Relaxed structures from a DFT study of the Al adatom on Al/Mo-terminated A15 Mo3Al(100)

They can include metastable forms and reference structures, such as a clean host or a free molecule. Learned potentials proposed many of the starting structures, and made any amorphous part.

The clean face (4 Al and 12 Mo atoms), relaxed in r2SCAN with the first 5 atoms held:
16
Lattice="4.9462 0 0 0 4.9462 0 0 0 24" pbc="T T F"
Mo 0 2.473 6.5
Mo 1.236 0 7.736
Mo 3.71 0 7.736
Al 2.473 2.473 7.736
Mo 0 2.473 8.973
Al 0 0 10.183
Mo 2.473 1.232 10.172
Mo 2.473 3.714 10.172
Mo 0 2.473 11.484
Mo 1.226 0 12.649
Mo 3.72 0 12.649
Al 2.473 2.473 12.617
Mo 0 2.473 14.005
Mo 2.473 1.209 14.946
Mo 2.473 3.737 14.946
Al 0 0 15.199

A slab (16 Al and 48 Mo atoms), relaxed in r2SCAN with the first 20 atoms held:
64
Lattice="9.8923 0 0 0 9.8923 0 0 0 24" pbc="T T F"
Mo 0 2.473 6.5
Mo 4.946 2.473 6.5
Mo 0 7.419 6.5
Mo 4.946 7.419 6.5
Mo 1.236 0 7.736
Mo 3.71 0 7.736
Mo 6.183 0 7.736
Mo 8.656 0 7.736
Al 2.473 2.473 7.736
Al 7.419 2.473 7.736
Mo 1.236 4.946 7.736
Mo 3.71 4.946 7.736
Mo 6.183 4.946 7.736
Mo 8.656 4.946 7.736
Al 2.473 7.419 7.736
Al 7.419 7.419 7.736
Mo 0 2.473 8.973
Mo 4.946 2.473 8.973
Mo 0 7.419 8.973
Mo 4.946 7.419 8.973
Al 0 0 10.184
Al 4.946 0 10.184
Mo 2.473 1.232 10.174
Mo 7.419 1.232 10.174
Mo 2.473 3.715 10.174
Mo 7.419 3.715 10.174
Al 0 4.946 10.184
Al 4.946 4.946 10.184
Mo 2.473 6.178 10.174
Mo 7.419 6.178 10.174
Mo 2.473 8.661 10.174
Mo 7.419 8.661 10.174
Mo 0 2.473 11.483
Mo 4.946 2.473 11.483
Mo 0 7.419 11.483
Mo 4.946 7.419 11.483
Mo 1.225 0 12.65
Mo 3.721 0 12.65
Mo 6.172 0 12.65
Mo 8.667 0 12.65
Al 2.473 2.473 12.617
Al 7.419 2.473 12.617
Mo 1.225 4.946 12.65
Mo 3.721 4.946 12.65
Mo 6.172 4.946 12.65
Mo 8.667 4.946 12.65
Al 2.473 7.419 12.617
Al 7.419 7.419 12.617
Mo 0 2.473 14.003
Mo 4.946 2.473 14.003
Mo 0 7.419 14.003
Mo 4.946 7.419 14.003
Mo 2.473 1.211 14.948
Mo 7.419 1.211 14.948
Mo 2.473 3.735 14.948
Mo 7.419 3.735 14.948
Mo 2.473 6.157 14.948
Mo 7.419 6.157 14.948
Mo 2.473 8.681 14.948
Mo 7.419 8.681 14.948
Al 0 0 15.198
Al 4.946 0 15.198
Al 0 4.946 15.198
Al 4.946 4.946 15.198

A slab (17 Al and 48 Mo atoms), relaxed in r2SCAN with the first 20 atoms held:
65
Lattice="9.8923 0 0 0 9.8923 0 0 0 24" pbc="T T F"
Mo 0 2.473 6.5
Mo 4.946 2.473 6.5
Mo 0 7.419 6.5
Mo 4.946 7.419 6.5
Mo 1.236 0 7.736
Mo 3.71 0 7.736
Mo 6.183 0 7.736
Mo 8.656 0 7.736
Al 2.473 2.473 7.736
Al 7.419 2.473 7.736
Mo 1.236 4.946 7.736
Mo 3.71 4.946 7.736
Mo 6.183 4.946 7.736
Mo 8.656 4.946 7.736
Al 2.473 7.419 7.736
Al 7.419 7.419 7.736
Mo 0 2.473 8.973
Mo 4.946 2.473 8.973
Mo 0 7.419 8.973
Mo 4.946 7.419 8.973
Al 4.946 0.002 10.194
Mo 2.476 1.233 10.176
Mo 7.417 1.233 10.176
Mo 2.476 3.713 10.176
Mo 7.417 3.713 10.176
Al 4.946 4.944 10.194
Al 0 4.953 10.18
Mo 2.475 6.179 10.176
Mo 7.417 6.179 10.176
Mo 2.475 8.66 10.176
Mo 7.417 8.66 10.176
Al 0 9.886 10.18
Mo 0 2.473 11.444
Mo 4.946 2.473 11.504
Mo 0 7.419 11.483
Mo 4.947 7.419 11.49
Mo 1.224 0.011 12.645
Mo 8.669 0.011 12.645
Al 2.498 2.473 12.639
Al 7.395 2.473 12.639
Mo 1.224 4.935 12.645
Mo 8.669 4.935 12.645
Al 2.47 7.42 12.62
Al 7.424 7.419 12.62
Mo 3.718 4.956 12.666
Mo 6.175 4.956 12.666
Mo 3.718 9.883 12.666
Mo 6.175 9.882 12.666
Mo 0 2.473 13.832
Mo 4.947 2.474 14.042
Mo 0.001 7.419 13.99
Mo 4.947 7.42 14.034
Mo 2.42 1.209 15.005
Mo 7.474 1.21 15.005
Mo 2.421 3.736 15.005
Mo 7.473 3.737 15.005
Mo 2.489 6.151 14.95
Mo 7.404 6.152 14.951
Mo 2.49 8.687 14.951
Mo 7.403 8.688 14.95
Al 4.947 0.016 15.217
Al 4.947 4.932 15.217
Al 0.001 4.991 15.186
Al 0.001 9.846 15.186
Al 9.891 2.473 16.364

A slab (17 Al and 48 Mo atoms), relaxed in r2SCAN with the first 20 atoms held:
65
Lattice="9.8923 0 0 0 9.8923 0 0 0 24" pbc="T T F"
Mo 0 2.473 6.5
Mo 4.946 2.473 6.5
Mo 0 7.419 6.5
Mo 4.946 7.419 6.5
Mo 1.236 0 7.736
Mo 3.71 0 7.736
Mo 6.183 0 7.736
Mo 8.656 0 7.736
Al 2.473 2.473 7.736
Al 7.419 2.473 7.736
Mo 1.236 4.946 7.736
Mo 3.71 4.946 7.736
Mo 6.183 4.946 7.736
Mo 8.656 4.946 7.736
Al 2.473 7.419 7.736
Al 7.419 7.419 7.736
Mo 0 2.473 8.973
Mo 4.946 2.473 8.973
Mo 0 7.419 8.973
Mo 4.946 7.419 8.973
Al 0.001 0 10.184
Al 4.945 0 10.184
Mo 2.473 1.233 10.176
Mo 7.419 1.232 10.174
Mo 2.473 3.712 10.176
Mo 7.419 3.714 10.173
Al 0 4.946 10.175
Al 4.946 4.946 10.175
Mo 2.473 6.181 10.176
Mo 7.419 6.178 10.173
Mo 2.473 8.659 10.176
Mo 7.419 8.661 10.175
Mo 0.004 2.475 11.487
Mo 4.942 2.475 11.487
Mo 0.005 7.417 11.486
Mo 4.941 7.417 11.486
Al 2.473 2.461 12.629
Al 7.419 2.473 12.616
Mo 1.219 4.947 12.627
Mo 3.728 4.947 12.627
Mo 6.171 4.946 12.642
Mo 8.668 4.946 12.642
Al 2.473 7.432 12.629
Al 7.419 7.42 12.616
Mo 1.227 0 12.651
Mo 3.719 0 12.651
Mo 6.172 0 12.65
Mo 8.667 0 12.65
Mo -0.001 2.468 14.003
Mo 4.947 2.469 14.004
Mo 4.948 7.424 14.003
Mo 9.891 7.424 14.003
Mo 7.42 1.206 14.946
Mo 7.419 3.743 14.937
Mo 7.419 6.149 14.937
Mo 7.419 8.687 14.947
Mo 2.473 1.183 14.992
Mo 2.473 3.747 14.962
Mo 2.473 6.145 14.962
Mo 2.473 8.709 14.993
Al 4.954 0 15.196
Al 9.885 0 15.196
Al 4.953 4.947 15.186
Al 9.886 4.947 15.187
Al 2.477 4.949 17.287
